Relaxed structures from a DFT study of SiMe2(NMe2)2 adsorbed on amorphous InGaZnO4 with 6.9 OH per nm²

They can include metastable forms and reference structures, such as a clean host or a free molecule. Learned potentials proposed many of the starting structures, and made any amorphous part.

A slab (C6Ga12H32In12N2O55SiZn12), relaxed in r2SCAN+rVV10 with the first 49 atoms held:
132
Lattice="10.829 0 0 0.3179 10.7511 0 0 0 33" pbc="T T F"
H 6.159 1.301 5.038
H 9.985 6.903 5
O 6.706 1.677 5.732
H 1.831 8.44 5.737
O 10.09 6.826 5.95
H 6.772 5.285 6.134
O 8.868 9.608 6.05
O 2.513 8.651 6.381
H 3.297 10.146 6.561
Zn 3.717 7.121 6.902
Zn 6.086 3.032 7.03
O 6.423 4.947 6.963
O 2.601 5.678 7.016
In 7.698 0.346 7.124
Zn 0.766 6.134 7.088
Ga 9.493 8.29 7.071
O 3.888 10.652 7.162
O 5.386 7.717 7.442
O 4.489 2.702 8.114
O 0.259 7.92 8.051
O 1.716 3.176 8.243
Zn 1.709 9.127 8.236
Ga 4.83 9.322 8.173
O 7.258 2.042 8.269
In 2.622 1.39 8.402
H 9.552 5.044 8.396
O 10.501 5.272 8.447
O 8.415 7.617 8.45
O 6.345 10.305 8.376
In 3.377 4.463 8.578
In 6.727 6.307 8.645
O 9.246 10.389 8.787
O 0.994 0.127 8.881
O 3.435 8.629 9.243
In 5.629 1.426 9.6
O 8.09 4.944 9.619
O 4.987 5.459 9.582
Ga 10.218 0.599 9.681
O 9.913 2.411 9.734
Zn 8.079 2.971 9.749
In 10.23 7.105 9.838
In 7.68 9.351 9.783
In 0.573 3.853 9.89
O 3.678 0.929 10.12
O 2.184 5.177 10.183
Zn 4.381 7.154 10.381
O 6.287 7.765 10.385
O 6.467 2.804 10.964
Zn 2.419 8.977 10.968
O 0.576 8.555 10.744
O 6.602 0.093 10.988
O 10.426 5.556 11.218
O 1.504 2.368 11.284
Zn 5.689 4.587 11.284
Ga 8.696 5.007 11.421
O 8.785 8.308 11.404
O 9.988 0.341 11.554
Ga 2.898 1.229 11.834
O 3.264 7.34 11.888
Ga 10.304 9.317 12.016
Ga 7.135 7.574 12.1
O 8.921 3.328 12.161
O 7.192 5.738 12.208
In 2.254 5.424 12.276
O 3.02 10.173 12.293
In 6.499 1.277 12.623
In 10.712 2.136 12.638
O 4.229 4.659 12.611
O 4.388 1.699 12.895
Zn 4.073 8.598 13.129
O 5.969 8.582 13.09
O 0.94 4.074 13.605
H 1.031 7.517 13.598
O 0.307 9.058 13.607
Ga 4.679 3.313 13.737
O 1.473 1.276 13.794
O 1.367 6.616 13.831
Ga 8.328 3.494 13.926
O 6.536 3.036 13.959
Zn 1.88 10.16 13.983
O 7.214 0.149 14.243
O 8.28 8.026 14.358
O 9.498 2.187 14.489
O 9.086 5.061 14.457
Ga 6.885 9.222 14.567
Ga 0.163 5.472 14.742
O 3.182 8.944 14.853
H 2.735 8.132 15.125
Zn 10.113 8.617 15.165
In 1.514 2.724 15.271
O 3.654 3.318 15.297
Ga 8.414 6.493 15.42
Zn 8.569 0.856 15.495
H 3.721 4.137 15.803
O 10.199 6.835 15.887
H 4.99 8.999 15.913
H 5.832 1.617 16.065
O 5.941 8.904 16.09
O 1.078 4.625 16.188
O 10.097 10.24 16.154
H 7.152 3.475 16.297
O 6.999 6.162 16.462
H 6.473 6.98 16.499
H 0.586 0.854 16.638
O 1.082 1.635 16.924
H 8.77 3.399 17.044
H 0.66 4.708 17.05
H 5.978 0.231 17.138
C 6.15 1.303 17.059
H 9.798 10.129 17.093
N 7.595 1.629 17.228
C 7.724 3.111 17.152
H 5.54 1.83 17.799
H 7.302 3.608 18.034
H 7.252 9.338 18.067
H 8.57 8.18 18.187
H 10.493 2.086 18.533
C 8.13 9.069 18.654
N 9.117 10.152 18.678
Si 8.252 1.053 18.82
H 10.697 8.8 18.927
H 11.127 10.483 19.235
C 9.694 2.117 19.284
H 9.376 3.153 19.419
C 10.343 9.738 19.365
H 7.805 8.786 19.664
H 6.058 0.485 19.871
C 6.878 1.175 20.075
H 6.46 2.182 20.132
H 10.108 1.779 20.236
H 10.184 9.568 20.439
H 7.281 0.931 21.062

A slab (C6Ga12H32In12N2O55SiZn12), relaxed in r2SCAN+rVV10 with the first 49 atoms held:
132
Lattice="10.829 0 0 0.3179 10.7511 0 0 0 33" pbc="T T F"
H 6.159 1.301 5.038
H 9.985 6.903 5
O 6.706 1.677 5.732
H 1.831 8.44 5.737
O 10.09 6.826 5.95
H 6.772 5.285 6.134
O 8.868 9.608 6.05
O 2.513 8.651 6.381
H 3.297 10.146 6.561
Zn 3.717 7.121 6.902
Zn 6.086 3.032 7.03
O 6.423 4.947 6.963
O 2.601 5.678 7.016
In 7.698 0.346 7.124
Zn 0.766 6.134 7.088
Ga 9.493 8.29 7.071
O 3.888 10.652 7.162
O 5.386 7.717 7.442
O 4.489 2.702 8.114
O 0.259 7.92 8.051
O 1.716 3.176 8.243
Zn 1.709 9.127 8.236
Ga 4.83 9.322 8.173
O 7.258 2.042 8.269
In 2.622 1.39 8.402
H 9.552 5.044 8.396
O 10.501 5.272 8.447
O 8.415 7.617 8.45
O 6.345 10.305 8.376
In 3.377 4.463 8.578
In 6.727 6.307 8.645
O 9.246 10.389 8.787
O 0.994 0.127 8.881
O 3.435 8.629 9.243
In 5.629 1.426 9.6
O 8.09 4.944 9.619
O 4.987 5.459 9.582
Ga 10.218 0.599 9.681
O 9.913 2.411 9.734
Zn 8.079 2.971 9.749
In 10.23 7.105 9.838
In 7.68 9.351 9.783
In 0.573 3.853 9.89
O 3.678 0.929 10.12
O 2.184 5.177 10.183
Zn 4.381 7.154 10.381
O 6.287 7.765 10.385
O 6.467 2.804 10.964
Zn 2.419 8.977 10.968
O 0.563 8.512 10.877
O 6.583 0.075 10.975
O 1.533 2.361 11.115
O 10.394 5.542 11.211
Zn 5.673 4.568 11.294
Ga 8.672 4.985 11.433
O 8.763 8.321 11.447
O 9.944 0.353 11.518
Ga 2.889 1.188 11.86
O 3.309 7.315 11.906
Ga 7.116 7.542 12.085
Ga 10.271 9.347 12.073
O 8.902 3.332 12.235
O 7.178 5.716 12.218
In 2.32 5.405 12.269
O 3.067 10.097 12.324
In 10.738 2.188 12.446
In 6.536 1.262 12.603
O 4.251 4.565 12.632
O 4.446 1.626 12.877
Zn 4.122 8.608 13.142
O 6.024 8.45 13.241
O 1.609 1.316 13.43
O 0.928 4.043 13.512
Ga 4.687 3.215 13.782
O 1.407 6.521 13.849
O 10.823 9.634 13.806
O 6.58 2.941 14.016
Ga 8.386 3.374 14.039
O 7.428 0.022 14.062
Zn 1.911 10.281 14.165
H 1.911 7.25 14.269
O 9.718 2.106 14.443
O 8.42 7.891 14.505
Ga 7.076 9.151 14.596
Zn 9.224 0.307 14.737
O 9.085 4.923 14.706
O 2.924 8.673 14.726
Ga 0.229 5.313 14.755
H 4.336 5.902 14.887
In 1.506 2.524 15.082
O 3.541 3.172 15.234
Zn 10.361 8.429 15.217
H 5.798 5.142 15.561
H 3.361 8.741 15.582
Ga 8.613 6.445 15.655
C 4.94 5.779 15.795
H 3.654 3.943 15.907
O 10.464 6.697 15.929
O 1.448 0.63 16.005
H 6.069 1.486 16.143
H 5.311 6.765 16.085
O 0.853 4.171 16.209
O 6.212 9.073 16.2
O 9.989 10.035 16.346
H 2.474 6.404 16.425
H 0.667 0.373 16.516
H 7.885 3.029 16.597
H 6.08 9.938 16.597
N 4.128 5.163 16.848
H 0.246 4.126 16.953
H 9.328 9.925 17.035
H 4.569 1.583 17.074
C 5.648 1.72 17.132
O 7.59 6.512 17.12
H 7.087 7.341 17.088
C 3.09 6.105 17.276
N 5.993 3.073 17.519
C 7.425 3.267 17.572
H 3.533 7.012 17.711
H 7.673 4.298 17.818
H 6.053 0.993 17.857
H 2.427 5.65 18.01
H 2.805 2.749 18.128
Si 4.853 4.194 18.152
H 7.897 2.598 18.308
C 3.417 3.245 18.885
H 6.475 5.846 19.04
C 5.635 5.279 19.443
H 2.763 3.896 19.468
H 3.792 2.474 19.563
H 4.901 5.989 19.832
H 5.992 4.68 20.286

A slab (C6Ga12H32In12N2O55SiZn12), relaxed in r2SCAN+rVV10 with the first 49 atoms held:
132
Lattice="10.829 0 0 0.3179 10.7511 0 0 0 33" pbc="T T F"
H 6.159 1.301 5.038
H 9.985 6.903 5
O 6.706 1.677 5.732
H 1.831 8.44 5.737
O 10.09 6.826 5.95
H 6.772 5.285 6.134
O 8.868 9.608 6.05
O 2.513 8.651 6.381
H 3.297 10.146 6.561
Zn 3.717 7.121 6.902
Zn 6.086 3.032 7.03
O 6.423 4.947 6.963
O 2.601 5.678 7.016
In 7.698 0.346 7.124
Zn 0.766 6.134 7.088
Ga 9.493 8.29 7.071
O 3.888 10.652 7.162
O 5.386 7.717 7.442
O 4.489 2.702 8.114
O 0.259 7.92 8.051
O 1.716 3.176 8.243
Zn 1.709 9.127 8.236
Ga 4.83 9.322 8.173
O 7.258 2.042 8.269
In 2.622 1.39 8.402
H 9.552 5.044 8.396
O 10.501 5.272 8.447
O 8.415 7.617 8.45
O 6.345 10.305 8.376
In 3.377 4.463 8.578
In 6.727 6.307 8.645
O 9.246 10.389 8.787
O 0.994 0.127 8.881
O 3.435 8.629 9.243
In 5.629 1.426 9.6
O 8.09 4.944 9.619
O 4.987 5.459 9.582
Ga 10.218 0.599 9.681
O 9.913 2.411 9.734
Zn 8.079 2.971 9.749
In 10.23 7.105 9.838
In 7.68 9.351 9.783
In 0.573 3.853 9.89
O 3.678 0.929 10.12
O 2.184 5.177 10.183
Zn 4.381 7.154 10.381
O 6.287 7.765 10.385
O 6.467 2.804 10.964
Zn 2.419 8.977 10.968
O 0.57 8.501 10.874
O 6.591 0.08 10.973
O 1.538 2.361 11.116
O 10.402 5.538 11.214
Zn 5.682 4.579 11.283
Ga 8.68 4.98 11.435
O 8.775 8.316 11.433
O 9.958 0.337 11.519
Ga 2.889 1.191 11.862
O 3.293 7.318 11.9
Ga 7.127 7.548 12.082
Ga 10.287 9.329 12.08
O 8.9 3.3 12.193
O 7.188 5.72 12.217
In 2.299 5.434 12.278
O 3.048 10.109 12.322
In 10.744 2.172 12.43
In 6.523 1.247 12.609
O 4.262 4.619 12.644
O 4.437 1.653 12.891
Zn 4.103 8.61 13.142
O 6.005 8.502 13.159
O 1.621 1.331 13.448
O 0.946 4.073 13.523
Ga 4.724 3.256 13.748
O 10.825 9.602 13.817
O 1.35 6.582 13.86
O 6.59 2.934 14.023
Ga 8.396 3.349 13.998
O 7.396 0.041 14.107
Zn 1.904 10.29 14.184
H 1.875 7.277 14.309
O 9.738 2.099 14.419
O 8.366 7.932 14.453
O 9.109 4.923 14.557
Ga 6.989 9.167 14.58
Zn 9.228 0.29 14.712
O 2.948 8.704 14.745
Ga 0.194 5.362 14.751
In 1.47 2.563 15.078
O 3.58 3.245 15.24
Zn 10.259 8.438 15.268
Ga 8.453 6.39 15.484
H 3.493 8.804 15.536
H 3.602 4.063 15.751
O 1.427 0.694 16.037
O 10.275 6.678 15.952
O 5.914 8.967 16.024
O 0.95 4.284 16.191
H 5.509 1.574 16.307
O 10.03 10.076 16.328
H 7.729 1.698 16.373
H 0.596 0.41 16.453
O 7.044 6.097 16.546
H 6.505 6.903 16.548
H 4.035 0.649 16.624
H 6.031 9.682 16.687
H 0.447 4.324 17.009
C 4.865 1.185 17.095
H 9.408 10.106 17.093
C 7.879 2.041 17.401
H 7.417 3.028 17.491
H 4.434 2.036 17.642
H 8.955 2.15 17.558
N 5.608 0.275 17.971
H 7.186 8.64 18.143
H 8.84 8.105 18.43
H 4.292 9.767 18.373
Si 7.148 0.806 18.587
N 8.535 10.169 18.674
C 8.059 8.792 18.775
C 5.024 10.372 18.917
H 10.524 9.676 19.145
H 9.807 0.63 19.348
H 4.155 0.347 19.53
C 9.742 10.367 19.475
H 5.577 9.711 19.587
H 7.806 8.511 19.808
C 6.957 1.574 20.283
H 6.221 2.381 20.252
H 9.563 10.198 20.546
H 7.895 2.005 20.641
H 6.623 0.847 21.027

A slab (Ga12H14In12O55Zn12), relaxed in r2SCAN+rVV10 with the first 49 atoms held:
105
Lattice="10.829 0 0 0.3179 10.7511 0 0 0 29" pbc="T T F"
H 6.159 1.301 5.038
H 9.985 6.903 5
O 6.706 1.677 5.732
H 1.831 8.44 5.737
O 10.09 6.826 5.95
H 6.772 5.285 6.134
O 8.868 9.608 6.05
O 2.513 8.651 6.381
H 3.297 10.146 6.561
Zn 3.717 7.121 6.902
Zn 6.086 3.032 7.03
O 6.423 4.947 6.963
O 2.601 5.678 7.016
In 7.698 0.346 7.124
Zn 0.766 6.134 7.088
Ga 9.493 8.29 7.071
O 3.888 10.652 7.162
O 5.386 7.717 7.442
O 4.489 2.702 8.114
O 0.259 7.92 8.051
O 1.716 3.176 8.243
Zn 1.709 9.127 8.236
Ga 4.83 9.322 8.173
O 7.258 2.042 8.269
In 2.622 1.39 8.402
H 9.552 5.044 8.396
O 10.501 5.272 8.447
O 8.415 7.617 8.45
O 6.345 10.305 8.376
In 3.377 4.463 8.578
In 6.727 6.307 8.645
O 9.246 10.389 8.787
O 0.994 0.127 8.881
O 3.435 8.629 9.243
In 5.629 1.426 9.6
O 8.09 4.944 9.619
O 4.987 5.459 9.582
Ga 10.218 0.599 9.681
O 9.913 2.411 9.734
Zn 8.079 2.971 9.749
In 10.23 7.105 9.838
In 7.68 9.351 9.783
In 0.573 3.853 9.89
O 3.678 0.929 10.12
O 2.184 5.177 10.183
Zn 4.381 7.154 10.381
O 6.287 7.765 10.385
O 6.467 2.804 10.964
Zn 2.419 8.977 10.968
O 0.572 8.521 10.824
O 6.591 0.087 10.975
O 10.416 5.546 11.213
O 1.529 2.373 11.254
Zn 5.683 4.587 11.285
Ga 8.69 4.993 11.428
O 8.777 8.319 11.403
O 10.001 0.354 11.55
Ga 2.903 1.226 11.836
O 3.259 7.331 11.891
Ga 10.274 9.337 12.038
Ga 7.137 7.569 12.119
O 8.92 3.304 12.157
O 7.184 5.729 12.203
In 2.261 5.419 12.28
O 3.001 10.171 12.298
In 6.468 1.269 12.599
In 10.753 2.179 12.601
O 4.235 4.646 12.62
O 4.384 1.702 12.891
O 5.936 8.567 13.094
Zn 4.043 8.576 13.16
O 0.963 4.08 13.581
H 0.998 7.525 13.587
O 10.989 9.26 13.716
O 1.489 1.307 13.776
Ga 4.699 3.309 13.756
O 1.304 6.628 13.815
Ga 8.317 3.436 13.926
O 6.546 2.977 13.967
Zn 1.874 10.189 13.986
O 7.274 0.064 14.119
O 8.252 7.938 14.267
O 9.08 5.001 14.412
O 9.558 2.169 14.476
Ga 6.892 9.171 14.553
Ga 10.964 5.436 14.733
O 3.153 8.987 14.855
Zn 8.851 0.571 15.046
H 2.747 8.197 15.229
Zn 10.073 8.497 15.193
In 1.561 2.726 15.285
O 3.683 3.291 15.303
Ga 8.338 6.406 15.358
O 10.113 6.753 15.891
H 3.901 3.96 15.961
O 1.053 4.611 16.168
O 6.844 6.032 16.249
O 6.14 8.931 16.172
H 5.216 9.208 16.189
O 9.819 10.079 16.308
H 6.398 6.874 16.439
H 0.696 0.882 16.813
O 1.211 1.68 16.967
H 0.621 4.646 17.027
H 9.305 9.964 17.113
